Relaxed point defects in ScHfRe3Al (P63mc)

Each is one defect in a periodic cell, named by the atoms that it adds and removes. Nearby atoms may have rearranged, and its site needn't be the most stable one. Unless it was free, the lattice is the bulk crystal's, which may come from another functional.

One Sc vacancy (Al8Hf8Re24Sc7), relaxed in PBEsol:
47
Lattice="-5.1973 0 8.5412 -5.1973 0 -8.5412 5.1973 -9.002 0" pbc="T T T"
Re -1.324 -8.234 -6.389
Re -2.595 -6.034 -6.398
Re -3.93 -3.732 -6.402
Re -5.197 -1.533 -6.394
Hf 0 -6.003 -4.94
Hf -2.601 -1.5 -4.83
Al -2.599 -4.502 -4.261
Al -5.197 0 -4.244
Sc -2.599 -7.497 -3.707
Sc -5.197 -3.007 -3.701
Re -3.932 -5.273 -2.153
Re 0 -7.465 -2.122
Re -1.269 -5.268 -2.129
Re 1.269 -5.268 -2.129
Re -2.597 -2.969 -2.122
Re -6.528 -0.767 -2.114
Re -3.867 -0.767 -2.114
Re -1.326 -0.767 -2.116
Hf -2.65 -7.472 -0.552
Hf 2.65 -7.472 -0.552
Hf 0 -3.001 -0.566
Hf -5.197 -3.063 -0.547
Al -5.197 -8.967 0.021
Al 0 -9.001 0.02
Al -7.769 -4.517 0.013
Al -2.625 -4.517 0.013
Sc 0 -6.008 0.551
Sc -7.791 -1.496 0.565
Sc -2.604 -1.496 0.565
Re -1.327 -8.237 2.148
Re 1.327 -8.237 2.148
Re -2.602 -6.034 2.143
Re -6.467 -3.738 2.145
Re -3.928 -3.738 2.145
Re -1.267 -3.732 2.139
Re -3.873 -8.234 2.152
Re -5.197 -1.531 2.152
Hf 0 -6.002 3.689
Hf -2.597 -1.5 3.711
Al 0 -9.001 4.289
Al -2.598 -4.502 4.28
Sc -2.598 -7.497 4.835
Sc -5.197 -3.006 4.836
Re 0 -7.463 6.393
Re -1.265 -5.273 6.388
Re -2.601 -2.969 6.419
Re -3.871 -0.767 6.425

One Hf vacancy (Al8Hf7Re24Sc8), relaxed in PBEsol:
47
Lattice="-5.1973 0 8.5412 -5.1973 0 -8.5412 5.1973 -9.002 0" pbc="T T T"
Al -2.594 -4.498 -8.518
Re -1.328 -8.238 -6.415
Re -2.599 -6.036 -6.404
Re -3.933 -3.73 -6.386
Re -5.197 -1.536 -6.395
Hf -2.594 -1.494 -4.843
Al 0 -8.975 -4.261
Al -2.581 -4.513 -4.254
Sc -2.527 -7.46 -3.728
Sc -5.197 -3.001 -3.71
Re 0 -7.464 -2.074
Re -3.927 -5.27 -2.122
Re -1.266 -5.272 -2.07
Re 1.266 -5.272 -2.07
Re -2.596 -2.97 -2.13
Re -6.525 -0.765 -2.135
Re -3.87 -0.765 -2.135
Re -1.33 -0.769 -2.14
Hf -2.599 -7.497 -0.575
Hf 2.599 -7.497 -0.575
Hf -5.197 -3.007 -0.58
Hf 0 -3.005 -0.578
Al -2.603 -4.498 0.024
Al -5.197 -0.006 0.02
Al 0 0 0
Sc -7.797 -1.498 0.549
Sc -2.598 -1.498 0.549
Sc 0 -6.004 0.581
Sc -5.197 -6.004 0.675
Re -3.869 -8.238 2.127
Re -1.329 -8.237 2.147
Re 1.329 -8.237 2.147
Re -2.599 -6.036 2.137
Re -6.466 -3.734 2.134
Re -3.929 -3.734 2.134
Re -5.197 -1.532 2.143
Re -1.264 -3.73 2.155
Hf 0 -6.009 3.711
Hf -2.604 -1.494 3.698
Al 0 -9 4.284
Al -2.616 -4.513 4.288
Sc -2.67 -7.46 4.813
Sc -5.197 -3.087 4.807
Re 0 -7.465 6.41
Re -1.271 -5.27 6.419
Re -2.601 -2.97 6.411
Re -3.867 -0.769 6.402

One Re vacancy (Al8Hf8Re23Sc8), relaxed in PBEsol:
47
Lattice="-5.1973 0 8.5412 -5.1973 0 -8.5412 5.1973 -9.002 0" pbc="T T T"
Al -2.598 -4.503 -8.522
Re -1.315 -8.239 -6.39
Re -2.601 -6.047 -6.395
Re -3.925 -3.735 -6.397
Re -5.183 -1.525 -6.394
Hf 0.021 -6.013 -4.852
Hf -2.621 -1.544 -4.816
Al 0.015 -8.999 -4.251
Al -2.594 -4.503 -4.258
Sc -2.598 -7.505 -3.71
Sc -5.207 -2.995 -3.701
Re -0.004 -7.471 -2.104
Re -3.928 -5.27 -2.125
Re -1.271 -5.263 -2.132
Re 1.271 -5.273 -2.126
Re -2.6 -2.964 -2.126
Re -6.532 -0.758 -2.1
Re -3.876 -0.768 -2.106
Re -1.333 -0.759 -2.141
Hf -2.633 -7.483 -0.594
Hf 2.596 -7.502 -0.567
Hf -5.203 -2.997 -0.564
Hf -0.004 -2.999 -0.577
Al -5.185 -8.996 0.018
Al -2.595 -4.517 0.024
Al -0.028 -8.984 0.072
Sc -5.185 -6.01 0.577
Sc 0.012 -5.974 0.554
Sc -7.813 -1.525 0.556
Sc -2.603 -1.498 0.563
Re -3.775 -8.223 2.147
Re -2.564 -6.126 2.145
Re -6.457 -3.726 2.145
Re -1.27 -3.749 2.145
Re 1.309 -8.256 2.159
Re -3.916 -3.744 2.15
Re -5.187 -1.506 2.158
Hf 0.027 -5.958 3.725
Hf -2.611 -1.495 3.701
Al -0.061 -8.966 4.228
Al -2.588 -4.519 4.28
Sc -2.612 -7.494 4.845
Sc -5.195 -2.999 4.831
Re -0.008 -7.471 6.403
Re -1.271 -5.262 6.425
Re -2.601 -2.963 6.417
Re -3.877 -0.766 6.398

One Al vacancy (Al7Hf8Re24Sc8), relaxed in PBEsol:
47
Lattice="-5.1973 0 8.5412 -5.1973 0 -8.5412 5.1973 -9.002 0" pbc="T T T"
Al -2.6 -4.501 -8.526
Re -1.3 -8.251 -6.442
Re -2.595 -6.046 -6.401
Re -3.932 -3.726 -6.398
Re -5.197 -1.498 -6.438
Hf 0 -6.008 -4.85
Hf -2.602 -1.494 -4.85
Al 0 -8.997 -4.277
Al -2.593 -4.501 -4.255
Sc -2.599 -7.51 -3.704
Sc -5.197 -2.994 -3.717
Re 0 -7.476 -2.134
Re -3.933 -5.275 -2.123
Re -1.272 -5.266 -2.126
Re 1.272 -5.266 -2.126
Re -2.595 -2.956 -2.121
Re -6.534 -0.767 -2.128
Re -3.861 -0.767 -2.128
Re -1.298 -0.75 -2.073
Hf -2.598 -7.497 -0.571
Hf 2.598 -7.497 -0.571
Hf -5.197 -3.004 -0.571
Hf 0 -3.005 -0.567
Al 0 -9 0.016
Al -2.597 -4.501 0.015
Sc -5.197 -6.005 0.559
Sc 0 -5.999 0.564
Sc -7.802 -1.499 0.561
Sc -2.593 -1.499 0.561
Re -3.897 -8.251 2.099
Re -1.336 -8.235 2.149
Re 1.336 -8.235 2.149
Re -2.602 -6.046 2.14
Re -6.469 -3.735 2.145
Re -3.926 -3.735 2.145
Re -1.265 -3.726 2.144
Re -5.197 -1.526 2.153
Hf 0 -6.004 3.707
Hf -2.596 -1.494 3.691
Al -2.605 -4.501 4.286
Al -5.197 -0.003 4.311
Sc -2.598 -7.51 4.838
Sc -5.197 -2.993 4.843
Re -1.264 -5.275 6.418
Re -2.602 -2.956 6.42
Re 0 -7.505 6.465
Re -3.899 -0.75 6.468
